Relaxed structures from a DFT study of Mn on Al's site at the intrinsic stacking fault on (111) in AlP (F-43m)

They can include metastable forms and reference structures, such as a clean host or a free molecule. Learned potentials proposed many of the starting structures, and made any amorphous part.

A guest at one site (Al95MnP96, charge -1, net moment 5 μB), relaxed in r2SCAN:
192
Lattice="11.6211 -6.7095 0 0 13.4189 0 0 0 25.3224" pbc="T T T"
P 5.813 -3.355 2.359
P 9.687 -3.356 2.357
P 3.884 -0.006 2.374
P 7.749 -0.002 2.359
P 1.937 3.367 2.374
P 5.809 3.354 2.357
P 9.682 3.355 2.359
P 0.001 6.711 2.359
P 3.873 6.711 2.359
P 7.747 6.708 2.359
P 11.611 6.704 2.374
P 1.937 10.066 2.357
Al 7.75 -4.474 3.143
Al 1.937 -1.115 3.146
Al 9.687 -1.119 3.143
Al 0.003 2.235 3.146
Al 3.871 2.235 3.146
Al 7.746 2.235 3.143
Al 5.809 5.59 3.143
Al 0.001 8.948 3.143
Al 3.874 8.948 3.143
Al 5.815 -1.121 3.155
Al 1.937 5.596 3.155
Al 9.68 5.589 3.155
P 7.749 -4.474 5.521
P 1.937 -1.119 5.525
P 5.815 -1.121 5.53
P 9.686 -1.119 5.521
P 0 2.237 5.525
P 3.875 2.237 5.525
P 7.747 2.236 5.521
P 1.937 5.596 5.53
P 5.81 5.591 5.521
P 9.68 5.589 5.53
P 0 8.947 5.521
P 3.874 8.947 5.522
Al 9.685 -5.592 6.312
Al 3.874 -2.236 6.312
Al 7.751 -2.238 6.314
Al 1.937 1.118 6.311
Al 5.811 1.118 6.312
Al 9.685 1.118 6.309
Al 0.001 4.473 6.312
Al 3.874 4.473 6.312
Al 7.744 4.471 6.314
Al 1.937 7.832 6.314
Al 5.811 7.828 6.309
Al 0 11.183 6.312
P 9.685 -5.591 8.686
P 3.874 -2.237 8.686
P 7.75 -2.237 8.687
P 1.937 1.118 8.685
P 5.811 1.118 8.686
P 9.685 1.118 8.683
P 0 4.473 8.686
P 3.874 4.473 8.686
P 7.746 4.472 8.687
P 1.937 7.83 8.687
P 5.811 7.828 8.683
P 0 11.182 8.686
Al 5.811 -3.355 9.482
Al 9.686 -3.355 9.485
Al 0.001 0 9.483
Al 3.874 0 9.483
Al 7.748 0 9.482
Al 1.937 3.355 9.483
Al 5.81 3.354 9.485
Al 9.685 3.354 9.482
Al 0 6.71 9.482
Al 3.875 6.71 9.482
Al 7.747 6.71 9.482
Al 1.937 10.065 9.485
P 5.81 -3.356 11.859
P 9.684 -3.355 11.862
P 0.001 0 11.86
P 3.874 0 11.86
P 7.748 0.001 11.859
P 1.937 3.354 11.86
P 5.811 3.355 11.862
P 9.686 3.354 11.859
P -0.001 6.709 11.859
P 3.875 6.709 11.859
P 7.748 6.711 11.859
P 1.937 10.064 11.862
Al 9.685 -5.592 12.659
Al 3.874 -2.236 12.66
Al 7.746 -2.235 12.656
Al 1.937 1.118 12.662
Al 5.811 1.118 12.659
Al 9.685 1.118 12.66
Al 0.001 4.473 12.659
Al 3.874 4.473 12.659
Al 7.75 4.474 12.656
Al 1.937 7.825 12.656
Al 5.811 7.828 12.66
Al 0 11.183 12.66
P 9.686 -5.591 15.033
P 3.873 -2.236 15.034
P 7.742 -2.233 15.029
P 1.937 1.118 15.036
P 5.81 1.119 15.033
P 9.685 1.118 15.036
P 0.001 4.471 15.033
P 3.874 4.471 15.033
P 7.754 4.476 15.029
P 1.937 7.821 15.029
P 5.811 7.828 15.036
P 0.002 11.183 15.033
Al 5.808 -3.354 15.83
Al 9.679 -3.351 15.821
Al 0.001 0.001 15.837
Al 3.873 0.001 15.837
Al 7.745 0.002 15.83
Al 1.937 3.354 15.837
Al 5.817 3.358 15.821
Al 9.688 3.356 15.83
Al 0 6.706 15.83
Al 3.875 6.706 15.83
Al 7.75 6.711 15.83
Al 1.937 10.057 15.821
P 5.807 -3.353 18.197
P 9.676 -3.35 18.181
P 0.006 0.003 18.2
P 3.869 0.003 18.2
P 7.744 0.003 18.197
P 1.937 3.349 18.2
P 5.82 3.36 18.181
P 9.689 3.356 18.197
P 0 6.705 18.197
P 3.875 6.705 18.197
P 7.752 6.712 18.197
P 1.937 10.054 18.181
Al 7.747 -4.468 18.99
Al 11.608 -4.465 19.004
Al 5.803 -1.114 18.994
Al 9.68 -1.12 18.99
Al 3.888 2.244 19.005
Al 7.749 2.241 18.99
Al 1.937 5.582 18.994
Al 5.816 5.59 18.99
Al 9.693 5.596 18.994
Al 0.004 8.942 18.99
Al 3.871 8.942 18.99
Al 1.937 12.285 19.005
P 11.582 -4.45 21.341
P 3.914 2.26 21.341
P 1.937 12.255 21.341
P 5.803 -1.114 21.362
P 9.675 -1.109 21.359
P 7.761 2.24 21.359
P 11.618 2.223 21.36
P 1.937 5.583 21.362
P 5.821 5.6 21.359
P 9.692 5.596 21.362
P 3.877 8.933 21.36
P 7.735 8.95 21.359
Al 9.691 -5.572 22.132
Al 11.608 -2.252 22.132
Al 7.74 -2.232 22.141
Al 5.805 1.138 22.133
Al 9.685 1.118 22.144
Al 3.888 4.458 22.133
Al 7.756 4.478 22.141
Al 1.937 7.818 22.141
Al 5.811 7.828 22.144
Al 0.02 11.178 22.133
Al 3.854 11.178 22.132
Mn 1.938 1.119 22.15
P 9.689 -5.594 24.516
P 3.874 -2.231 24.516
P 7.748 -2.237 24.519
P 5.807 1.116 24.516
P 9.685 1.118 24.522
P 0.005 4.47 24.516
P 3.87 4.47 24.516
P 7.748 4.473 24.519
P 1.937 7.828 24.519
P 5.811 7.828 24.522
P 0 11.188 24.516
P 1.937 1.118 24.575
Al 5.806 -3.351 25.301
Al 9.69 -3.358 25.298
Al 0.018 0.01 25.315
Al 3.857 0.01 25.315
Al 7.742 0.003 25.301
Al 1.937 3.335 25.315
Al 5.806 3.352 25.298
Al 9.69 3.359 25.301
Al 0.001 6.703 25.301
Al 3.873 6.703 25.301
Al 7.754 6.712 25.301
Al 1.937 10.07 25.298

A guest at one site (Al95MnP96, charge -1, net moment 5 μB), relaxed in r2SCAN:
192
Lattice="11.6211 -6.7095 0 0 13.4189 0 0 0 25.3224" pbc="T T T"
P 5.81 -3.355 2.359
P 9.685 -3.355 2.362
P 0 0 2.361
P 3.874 0 2.361
P 7.747 0 2.359
P 1.937 3.354 2.361
P 5.81 3.354 2.362
P 9.685 3.355 2.359
P 0 6.709 2.359
P 3.874 6.709 2.359
P 7.748 6.71 2.359
P 1.937 10.065 2.362
Al 7.747 -4.472 3.153
Al 1.937 -1.117 3.157
Al 5.811 -1.118 3.155
Al 9.683 -1.118 3.154
Al 0.001 2.236 3.157
Al 3.873 2.236 3.157
Al 7.748 2.237 3.153
Al 1.937 5.591 3.155
Al 5.812 5.592 3.153
Al 9.684 5.591 3.155
Al 0 8.945 3.153
Al 3.874 8.945 3.153
P 7.746 -4.471 5.521
P 1.937 -1.116 5.525
P 5.81 -1.118 5.523
P 9.682 -1.118 5.521
P 0.002 2.235 5.525
P 3.872 2.235 5.525
P 7.749 2.238 5.521
P 1.937 5.59 5.523
P 5.813 5.592 5.521
P 9.685 5.592 5.523
P 0.001 8.943 5.521
P 3.873 8.943 5.521
Al 9.683 -5.589 6.318
Al 7.746 -2.236 6.32
Al 11.618 -2.237 6.318
Al 1.937 1.118 6.336
Al 5.812 1.121 6.318
Al 9.684 1.118 6.318
Al 3.877 4.473 6.318
Al 7.749 4.474 6.32
Al 1.937 7.826 6.32
Al 5.811 7.828 6.318
Al 0.002 11.18 6.318
Al 3.872 11.18 6.318
P 9.681 -5.589 8.68
P 7.747 -2.236 8.688
P 11.618 -2.235 8.68
P 1.937 1.118 8.697
P 5.813 1.12 8.68
P 9.684 1.118 8.685
P 3.877 4.474 8.68
P 7.748 4.473 8.688
P 1.937 7.827 8.688
P 5.811 7.827 8.685
P 0 11.179 8.68
P 3.873 11.179 8.68
Al 9.686 -3.356 9.489
Al 3.883 -0.006 9.5
Al 7.746 0.002 9.488
Al 11.62 -0.002 9.488
Al 1.937 3.365 9.5
Al 5.809 3.354 9.489
Al 9.686 3.355 9.488
Al 3.875 6.707 9.488
Al 7.748 6.711 9.488
Al 11.612 6.704 9.5
Al 1.937 10.066 9.489
Al 5.808 10.064 9.488
P 3.917 -0.025 11.842
P 1.937 3.405 11.842
P 11.578 6.684 11.842
P 9.692 -3.359 11.864
P 7.762 -0.003 11.863
P 11.616 0.014 11.863
P 9.674 3.343 11.863
P 5.803 3.35 11.864
P 3.879 6.723 11.863
P 7.733 6.707 11.863
P 1.937 10.073 11.864
P 5.82 10.053 11.863
Al 3.888 -2.222 12.64
Al 7.754 -2.241 12.647
Al 5.805 1.098 12.64
Al 0.02 4.478 12.64
Al 3.853 4.478 12.64
Al 7.74 4.469 12.646
Al 11.606 4.488 12.64
Al 1.937 7.836 12.647
Al 9.69 7.807 12.64
Mn 1.937 1.118 12.663
Al 9.684 1.118 12.655
Al 5.811 7.828 12.654
P 3.876 -2.231 15.03
P 7.749 -2.238 15.032
P 5.806 1.113 15.03
P 9.684 1.118 15.038
P 0.006 4.472 15.03
P 3.868 4.472 15.03
P 7.746 4.472 15.032
P 11.619 4.479 15.03
P 1.937 7.83 15.032
P 5.811 7.828 15.038
P 9.689 7.823 15.029
P 1.937 1.118 15.09
Al 5.807 -3.351 15.814
Al 9.691 -3.358 15.807
Al 0.017 0.01 15.829
Al 3.857 0.009 15.829
Al 7.742 0.001 15.814
Al 1.937 3.336 15.829
Al 5.805 3.351 15.807
Al 9.689 3.359 15.814
Al 0.002 6.704 15.814
Al 3.872 6.704 15.814
Al 7.753 6.711 15.814
Al 1.937 10.071 15.807
P 5.813 -3.355 18.194
P 9.687 -3.356 18.189
P 3.884 -0.006 18.21
P 7.749 -0.002 18.194
P 1.937 3.366 18.21
P 5.808 3.353 18.189
P 9.682 3.355 18.194
P 0.002 6.712 18.194
P 3.872 6.712 18.194
P 7.746 6.707 18.193
P 11.611 6.704 18.21
P 1.937 10.067 18.189
Al 7.75 -4.474 18.977
Al 1.937 -1.115 18.981
Al 5.815 -1.121 18.989
Al 9.687 -1.12 18.977
Al 0.003 2.235 18.981
Al 3.871 2.235 18.981
Al 7.745 2.235 18.977
Al 1.937 5.596 18.989
Al 5.808 5.589 18.977
Al 9.68 5.589 18.989
Al 0.001 8.949 18.977
Al 3.874 8.949 18.977
P 7.749 -4.474 21.355
P 1.937 -1.119 21.359
P 5.815 -1.121 21.365
P 9.686 -1.119 21.355
P -0.001 2.237 21.359
P 3.875 2.237 21.359
P 7.746 2.236 21.355
P 1.937 5.596 21.365
P 5.809 5.591 21.355
P 9.68 5.589 21.365
P 0 8.947 21.355
P 3.874 8.947 21.355
Al 9.685 -5.592 22.147
Al 3.874 -2.236 22.147
Al 7.751 -2.239 22.148
Al 1.937 1.118 22.146
Al 5.811 1.118 22.147
Al 9.684 1.118 22.143
Al 0.001 4.473 22.147
Al 3.873 4.473 22.147
Al 7.744 4.471 22.148
Al 1.937 7.832 22.148
Al 5.811 7.828 22.143
Al 0 11.183 22.147
P 9.684 -5.591 24.521
P 3.874 -2.237 24.521
P 7.75 -2.238 24.522
P 1.937 1.118 24.521
P 5.811 1.118 24.521
P 9.684 1.118 24.518
P 0 4.473 24.521
P 3.874 4.473 24.521
P 7.746 4.472 24.522
P 1.937 7.83 24.522
P 5.811 7.828 24.518
P 0 11.182 24.521
Al 5.811 -3.355 25.311
Al 9.686 -3.355 25.314
Al 0 0 25.312
Al 3.874 0 25.312
Al 7.748 0 25.311
Al 1.937 3.355 25.312
Al 5.809 3.354 25.314
Al 9.684 3.354 25.311
Al 0 6.71 25.311
Al 3.874 6.71 25.311
Al 7.747 6.709 25.311
Al 1.937 10.066 25.314

A guest at one site (Al95MnP96, charge -1, net moment 5 μB), relaxed in r2SCAN:
192
Lattice="11.6211 -6.7095 0 0 13.4189 0 0 0 25.3224" pbc="T T T"
P 5.805 -3.352 2.356
P 9.685 -3.357 2.36
P 0 0 2.363
P 3.872 0 2.36
P 7.748 0 2.363
P 1.937 3.353 2.36
P 5.817 3.358 2.356
P 9.686 3.356 2.36
P 0 6.703 2.356
P 3.874 6.709 2.364
P 7.749 6.71 2.36
P 1.936 10.065 2.36
Al 7.742 -4.47 3.15
Al 3.88 2.24 3.15
Al 0 8.939 3.15
Al 1.936 -1.118 3.165
Al 5.808 -1.117 3.158
Al 9.684 -1.122 3.158
Al 0 2.235 3.165
Al 7.751 2.238 3.158
Al 1.937 5.588 3.158
Al 5.814 5.593 3.158
Al 9.686 5.592 3.165
Al 3.871 8.947 3.158
P 7.739 -4.468 5.509
P 1.932 -1.115 5.529
P 5.807 -1.116 5.526
P 9.684 -1.123 5.526
P 0 2.23 5.529
P 3.882 2.241 5.509
P 7.752 2.238 5.526
P 1.937 5.586 5.526
P 5.815 5.594 5.526
P 9.69 5.594 5.529
P 0 8.936 5.509
P 3.87 8.948 5.526
Al 9.671 -5.584 6.333
Al 3.866 -2.232 6.323
Al 7.743 -2.238 6.318
Al 1.95 1.126 6.333
Al 5.812 1.123 6.318
Al 9.688 1.114 6.318
Al 0 4.463 6.323
Al 3.879 4.471 6.318
Al 7.756 4.477 6.324
Al 1.933 7.824 6.318
Al 5.81 7.833 6.318
Al 0 11.167 6.333
P 9.644 -5.568 8.67
P 3.866 -2.232 8.692
P 7.737 -2.227 8.687
P 1.977 1.141 8.67
P 5.824 1.122 8.687
P 9.682 1.104 8.687
P 0 4.464 8.692
P 3.884 4.482 8.687
P 7.756 4.477 8.692
P 1.94 7.814 8.687
P 5.797 7.832 8.687
P 0 11.136 8.67
Al 5.803 -3.35 9.475
Al 9.67 -3.37 9.467
Mn 0 0 9.485
Al 3.868 0.02 9.467
Al 7.748 0 9.477
Al 1.952 3.339 9.467
Al 9.706 3.349 9.467
Al 5.819 3.359 9.475
Al 0 6.7 9.475
Al 3.874 6.709 9.478
Al 7.754 6.73 9.467
Al 1.916 10.059 9.467
P 5.809 -3.354 11.86
P 9.683 -3.361 11.857
P 0 0 11.913
P 3.87 0.004 11.857
P 7.748 0 11.861
P 1.939 3.349 11.857
P 5.812 3.355 11.86
P 9.691 3.356 11.857
P 0 6.708 11.86
P 3.874 6.709 11.861
P 7.752 6.714 11.857
P 1.931 10.066 11.857
Al 3.868 -2.233 12.642
Al 7.752 -2.24 12.646
Al 5.806 1.115 12.646
Al 9.685 1.124 12.646
Al 0 4.466 12.642
Al 3.869 4.47 12.646
Al 7.754 4.476 12.642
Al 1.937 7.833 12.646
Al 5.816 7.825 12.646
Al 9.701 -5.601 12.661
Al 1.92 1.108 12.662
Al 0 11.202 12.661
P 9.676 -5.586 15.049
P 3.872 -2.235 15.031
P 7.747 -2.236 15.033
P 1.946 1.123 15.049
P 5.812 1.119 15.033
P 9.685 1.117 15.033
P 0 4.47 15.031
P 3.875 4.474 15.033
P 7.75 4.474 15.031
P 1.937 7.826 15.032
P 5.81 7.828 15.033
P 0 11.172 15.049
Al 5.809 -3.354 15.815
Al 9.683 -3.353 15.822
Al 0 0 15.809
Al 3.877 0.001 15.822
Al 7.748 0 15.816
Al 1.939 3.356 15.822
Al 5.813 3.356 15.815
Al 9.684 3.352 15.822
Al 0 6.707 15.815
Al 3.874 6.709 15.816
Al 7.746 6.71 15.822
Al 1.938 10.062 15.822
P 5.811 -3.355 18.193
P 9.685 -3.352 18.199
P 0 0 18.19
P 3.876 -0.002 18.199
P 7.748 0 18.194
P 1.937 3.357 18.199
P 5.81 3.354 18.193
P 9.682 3.353 18.199
P 0 6.71 18.193
P 3.874 6.709 18.194
P 7.745 6.708 18.199
P 1.94 10.063 18.199
Al 7.748 -4.473 18.983
Al 1.936 -1.117 18.982
Al 5.813 -1.12 18.985
Al 9.685 -1.116 18.985
Al 0 2.235 18.982
Al 3.874 2.236 18.983
Al 7.746 2.236 18.985
Al 1.937 5.593 18.985
Al 5.809 5.59 18.985
Al 9.686 5.592 18.982
Al 0 8.946 18.983
Al 3.876 8.945 18.985
P 7.748 -4.473 21.358
P 1.937 -1.118 21.357
P 5.812 -1.119 21.359
P 9.685 -1.117 21.359
P 0 2.236 21.357
P 3.874 2.236 21.358
P 7.747 2.236 21.359
P 1.937 5.592 21.359
P 5.81 5.591 21.359
P 9.685 5.591 21.357
P 0 8.946 21.358
P 3.875 8.945 21.359
Al 9.685 -5.592 22.149
Al 3.874 -2.236 22.147
Al 1.937 1.118 22.149
Al 0 4.472 22.147
Al 7.748 4.473 22.147
Al 0 11.183 22.149
Al 7.749 -2.237 22.15
Al 5.81 1.118 22.15
Al 9.684 1.119 22.15
Al 3.873 4.473 22.15
Al 1.937 7.828 22.15
Al 5.811 7.827 22.15
P 9.685 -5.592 24.52
P 3.872 -2.236 24.517
P 7.748 -2.237 24.521
P 1.937 1.118 24.52
P 5.811 1.118 24.521
P 9.684 1.118 24.521
P 0 4.471 24.517
P 3.874 4.473 24.521
P 7.749 4.474 24.517
P 1.937 7.828 24.521
P 5.811 7.827 24.521
P 0 11.183 24.52
Al 5.808 -3.353 25.312
Al 9.685 -3.355 25.315
Al 0 0 25.317
Al 3.873 0 25.315
Al 7.748 0 25.317
Al 1.937 3.354 25.315
Al 5.814 3.356 25.312
Al 9.685 3.355 25.315
Al 0 6.706 25.312
Al 3.874 6.709 25.317
Al 7.748 6.709 25.315
Al 1.937 10.065 25.315

A guest at one site (Al95MnP96, charge -1, net moment 5 μB), relaxed in r2SCAN:
192
Lattice="11.6211 -6.7095 0 0 13.4189 0 0 0 25.3224" pbc="T T T"
P 5.813 -3.356 2.363
P 9.685 -3.355 2.362
P 0 0 2.361
P 3.874 0 2.362
P 7.748 0 2.358
P 1.937 3.355 2.362
P 5.809 3.353 2.363
P 9.685 3.355 2.362
P 0 6.712 2.363
P 3.874 6.709 2.358
P 7.748 6.709 2.362
P 1.937 10.064 2.362
Al 7.749 -4.474 3.154
Al 1.937 -1.118 3.153
Al 5.812 -1.118 3.151
Al 9.684 -1.118 3.151
Al 0 2.236 3.153
Al 3.873 2.236 3.154
Al 7.747 2.236 3.151
Al 1.938 5.592 3.151
Al 5.81 5.591 3.151
Al 9.685 5.591 3.153
Al 0 8.947 3.154
Al 3.874 8.945 3.151
P 7.749 -4.474 5.525
P 1.937 -1.118 5.524
P 5.811 -1.118 5.522
P 9.684 -1.118 5.522
P 0 2.236 5.524
P 3.873 2.236 5.525
P 7.748 2.236 5.522
P 1.938 5.591 5.522
P 5.811 5.592 5.522
P 9.685 5.591 5.524
P 0 8.947 5.525
P 3.874 8.945 5.522
Al 9.686 -5.592 6.321
Al 3.875 -2.237 6.315
Al 7.747 -2.236 6.317
Al 1.936 1.118 6.321
Al 5.811 1.119 6.317
Al 9.685 1.117 6.317
Al 0 4.473 6.315
Al 3.875 4.473 6.317
Al 7.747 4.473 6.315
Al 1.937 7.827 6.317
Al 5.811 7.828 6.317
Al 0 11.183 6.321
P 9.686 -5.592 8.687
P 3.875 -2.238 8.682
P 7.747 -2.236 8.684
P 1.936 1.117 8.687
P 5.812 1.119 8.684
P 9.685 1.117 8.684
P 0 4.474 8.682
P 3.875 4.473 8.684
P 7.747 4.472 8.682
P 1.937 7.826 8.684
P 5.81 7.828 8.684
P 0 11.184 8.687
Al 5.811 -3.355 9.488
Al 9.685 -3.353 9.485
Al 0 0 9.504
Al 3.875 -0.001 9.485
Al 7.748 0 9.487
Al 1.937 3.356 9.485
Al 5.811 3.355 9.488
Al 9.683 3.354 9.485
Al 0 6.709 9.488
Al 3.874 6.709 9.487
Al 7.746 6.708 9.485
Al 1.939 10.063 9.485
P 5.812 -3.356 11.862
P 9.685 -3.351 11.854
P 0.001 0 11.872
P 3.878 -0.002 11.854
P 7.748 0 11.86
P 1.937 3.358 11.854
P 5.81 3.354 11.862
P 9.681 3.352 11.854
P 0 6.71 11.862
P 3.874 6.709 11.86
P 7.745 6.707 11.854
P 1.941 10.062 11.854
Al 9.675 -5.586 12.673
Al 3.873 -2.236 12.661
Al 7.75 -2.237 12.662
Al 1.947 1.123 12.673
Al 5.81 1.116 12.662
Al 9.683 1.12 12.662
Al 0 4.471 12.661
Al 3.872 4.473 12.662
Al 7.749 4.473 12.661
Al 1.938 7.829 12.662
Al 5.812 7.825 12.662
Al 0 11.171 12.674
P 9.642 -5.567 15.016
P 3.867 -2.233 15.037
P 7.739 -2.226 15.037
P 1.981 1.143 15.016
P 5.825 1.121 15.037
P 9.68 1.104 15.037
P 0 4.465 15.036
P 3.883 4.484 15.037
P 7.755 4.477 15.036
P 1.942 7.814 15.037
P 5.797 7.83 15.037
P 0 11.132 15.016
Al 5.804 -3.351 15.815
Al 9.672 -3.37 15.808
Mn 0.001 0 15.828
Al 3.869 0.018 15.808
Al 7.748 -0.001 15.822
Al 1.951 3.34 15.808
Al 5.818 3.359 15.815
Al 9.704 3.35 15.808
Al 0 6.701 15.815
Al 3.874 6.709 15.822
Al 7.754 6.728 15.807
Al 1.918 10.06 15.808
P 5.811 -3.355 18.193
P 9.69 -3.357 18.191
P 3.87 -0.003 18.191
P 7.748 0 18.199
P 1.933 3.352 18.191
P 5.811 3.354 18.193
P 9.685 3.36 18.191
P 0.001 6.71 18.193
P 3.874 6.709 18.199
P 7.752 6.706 18.191
P 1.938 10.069 18.191
P 0.001 0 18.253
Al 7.753 -4.476 18.972
Al 1.92 -1.108 18.991
Al 5.805 -1.116 18.976
Al 9.686 -1.125 18.976
Al 0.001 2.217 18.991
Al 3.869 2.233 18.972
Al 7.753 2.24 18.976
Al 1.936 5.585 18.976
Al 5.817 5.593 18.976
Al 9.702 5.601 18.991
Al 0.001 8.951 18.972
Al 3.869 8.95 18.976
P 7.75 -4.474 21.354
P 1.948 -1.124 21.372
P 5.812 -1.12 21.357
P 9.686 -1.117 21.357
P 0 2.248 21.372
P 3.872 2.235 21.354
P 7.746 2.236 21.357
P 1.936 5.593 21.357
P 5.81 5.589 21.357
P 9.674 5.585 21.372
P 0 8.948 21.354
P 3.876 8.946 21.357
Al 9.688 -5.593 22.144
Al 7.75 -2.238 22.14
Al 1.935 1.117 22.144
Al 5.809 1.117 22.14
Al 9.685 1.121 22.14
Al 3.872 4.471 22.14
Al 1.937 7.83 22.14
Al 5.813 7.826 22.14
Al 0 11.186 22.144
Al 3.878 -2.239 22.152
Al 0.001 4.478 22.153
Al 7.744 4.47 22.152
P 9.684 -5.591 24.522
P 3.879 -2.239 24.528
P 7.749 -2.237 24.518
P 1.938 1.119 24.522
P 5.81 1.117 24.518
P 9.685 1.119 24.518
P 0 4.478 24.528
P 3.873 4.472 24.518
P 7.743 4.47 24.528
P 1.937 7.829 24.518
P 5.812 7.827 24.518
P 0 11.182 24.522
Al 5.815 -3.357 25.311
Al 9.685 -3.355 25.31
Al 0 0 25.309
Al 3.874 -0.001 25.31
Al 7.748 0 25.306
Al 1.937 3.355 25.31
Al 5.807 3.353 25.311
Al 9.684 3.355 25.31
Al 0 6.714 25.311
Al 3.874 6.709 25.306
Al 7.748 6.709 25.31
Al 1.938 10.065 25.31

A guest at one site (Al95MnP96, charge -1, net moment 5 μB), relaxed in r2SCAN:
192
Lattice="11.6211 -6.7095 0 0 13.4189 0 0 0 25.3224" pbc="T T T"
Al 0.001 0.001 0.002
Al 3.873 0.001 0.002
Al 1.937 3.354 0.002
P 9.676 -3.349 2.346
P 5.819 3.36 2.346
P 1.937 10.055 2.346
P 5.806 -3.352 2.363
P 0.005 0.003 2.365
P 3.869 0.003 2.366
P 7.744 0.003 2.363
P 1.937 3.349 2.365
P 9.689 3.357 2.363
P 0 6.705 2.363
P 3.874 6.705 2.363
P 7.751 6.712 2.363
Al 7.746 -4.468 3.156
Al 11.608 -4.465 3.17
Al 5.803 -1.113 3.16
Al 9.679 -1.119 3.156
Al 3.887 2.245 3.17
Al 7.749 2.242 3.156
Al 1.937 5.582 3.16
Al 5.816 5.59 3.156
Al 9.692 5.596 3.16
Al 0.004 8.943 3.156
Al 3.87 8.943 3.156
Al 1.937 12.285 3.17
P 11.581 -4.45 5.507
P 5.803 -1.113 5.529
P 9.674 -1.109 5.526
P 7.76 2.241 5.526
P 11.618 2.224 5.526
P 3.914 2.26 5.507
P 1.937 5.583 5.529
P 5.821 5.601 5.526
P 9.692 5.596 5.529
P 3.877 8.933 5.526
P 7.735 8.951 5.526
P 1.937 12.255 5.507
Al 9.69 -5.571 6.299
Al 11.607 -2.251 6.299
Al 7.739 -2.231 6.307
Mn 1.937 1.118 6.313
Al 5.805 1.138 6.299
Al 9.684 1.119 6.309
Al 3.888 4.458 6.299
Al 7.756 4.478 6.307
Al 1.937 7.819 6.308
Al 5.811 7.828 6.31
Al 0.02 11.178 6.299
Al 3.854 11.178 6.299
P 9.689 -5.593 8.682
P 3.873 -2.231 8.682
P 7.748 -2.236 8.686
P 1.937 1.119 8.738
P 5.806 1.117 8.682
P 9.684 1.119 8.687
P 0.004 4.47 8.682
P 3.87 4.47 8.682
P 7.747 4.473 8.686
P 1.937 7.828 8.686
P 5.811 7.828 8.687
P 0.001 11.188 8.682
Al 5.805 -3.351 9.473
Al 9.689 -3.357 9.472
Al 0.018 0.01 9.486
Al 3.857 0.01 9.486
Al 7.742 0.004 9.472
Al 1.937 3.335 9.486
Al 5.806 3.352 9.472
Al 9.69 3.359 9.472
Al 0 6.703 9.472
Al 3.874 6.703 9.472
Al 7.753 6.713 9.472
Al 1.937 10.07 9.472
P 5.812 -3.355 11.859
P 9.686 -3.355 11.86
P 3.883 -0.005 11.874
P 7.748 0 11.859
P 1.937 3.366 11.874
P 5.809 3.354 11.86
P 9.684 3.355 11.859
P 0 6.711 11.859
P 3.874 6.711 11.859
P 7.747 6.709 11.859
P 11.612 6.705 11.874
P 1.937 10.066 11.86
Al 7.749 -2.237 12.649
Al 1.937 1.119 12.64
Al 9.684 1.119 12.648
Al 7.746 4.472 12.649
Al 1.937 7.83 12.649
Al 5.811 7.828 12.648
Al 3.875 -2.238 12.656
Al 5.813 1.118 12.656
Al 0 4.476 12.656
Al 3.874 4.476 12.656
Al 11.62 4.472 12.656
Al 9.682 7.827 12.655
P 9.682 -5.589 15.038
P 7.747 -2.236 15.033
P 11.619 -2.235 15.038
P 1.937 1.119 15.029
P 5.813 1.12 15.039
P 9.684 1.119 15.033
P 3.876 4.474 15.038
P 7.748 4.474 15.033
P 1.937 7.827 15.033
P 5.811 7.828 15.032
P 0.001 11.18 15.038
P 3.873 11.18 15.039
Al 5.811 -3.355 15.821
Al 9.683 -3.353 15.824
Al 0.002 0.001 15.818
Al 3.872 0.001 15.818
Al 7.749 0.001 15.822
Al 1.937 3.353 15.818
Al 5.813 3.356 15.824
Al 9.684 3.354 15.821
Al 0 6.711 15.821
Al 3.874 6.711 15.821
Al 7.747 6.71 15.821
Al 1.937 10.062 15.824
P 5.811 -3.355 18.195
P 9.684 -3.354 18.198
P 0.001 0.001 18.193
P 3.873 0.001 18.193
P 7.748 0 18.195
P 1.937 3.354 18.193
P 5.811 3.356 18.198
P 9.684 3.355 18.195
P 0 6.711 18.195
P 3.874 6.711 18.195
P 7.747 6.71 18.195
P 1.937 10.064 18.198
Al 7.747 -4.473 18.988
Al 1.937 -1.117 18.986
Al 5.81 -1.117 18.984
Al 9.685 -1.117 18.988
Al 0.001 2.237 18.986
Al 3.873 2.237 18.986
Al 7.748 2.236 18.988
Al 1.937 5.591 18.984
Al 5.81 5.592 18.988
Al 9.685 5.592 18.984
Al 0 8.946 18.988
Al 3.874 8.946 18.988
P 7.747 -4.473 21.359
P 1.937 -1.117 21.357
P 5.809 -1.117 21.354
P 9.684 -1.117 21.359
P 0.001 2.237 21.357
P 3.873 2.237 21.357
P 7.748 2.237 21.359
P 1.937 5.59 21.354
P 5.811 5.592 21.359
P 9.686 5.593 21.354
P 0 8.946 21.359
P 3.874 8.946 21.359
Al 7.745 -2.234 22.149
Al 7.75 4.475 22.149
Al 1.937 7.825 22.149
Al 9.685 -5.591 22.152
Al 3.874 -2.235 22.152
Al 1.937 1.119 22.155
Al 5.81 1.118 22.152
Al 9.684 1.119 22.154
Al 0.001 4.473 22.152
Al 3.873 4.473 22.152
Al 5.811 7.828 22.154
Al 0 11.184 22.152
P 9.686 -5.59 24.52
P 3.873 -2.235 24.52
P 7.742 -2.233 24.516
P 1.937 1.119 24.522
P 5.809 1.119 24.52
P 9.684 1.119 24.524
P 0 4.472 24.519
P 3.873 4.472 24.52
P 7.753 4.477 24.516
P 1.937 7.821 24.516
P 5.811 7.828 24.524
P 0.001 11.184 24.52
Al 5.808 -3.353 25.318
Al 9.678 -3.351 25.309
Al 7.745 0.002 25.318
Al 5.817 3.359 25.309
Al 9.687 3.357 25.318
Al 0 6.707 25.318
Al 3.874 6.707 25.318
Al 7.75 6.712 25.318
Al 1.937 10.057 25.309
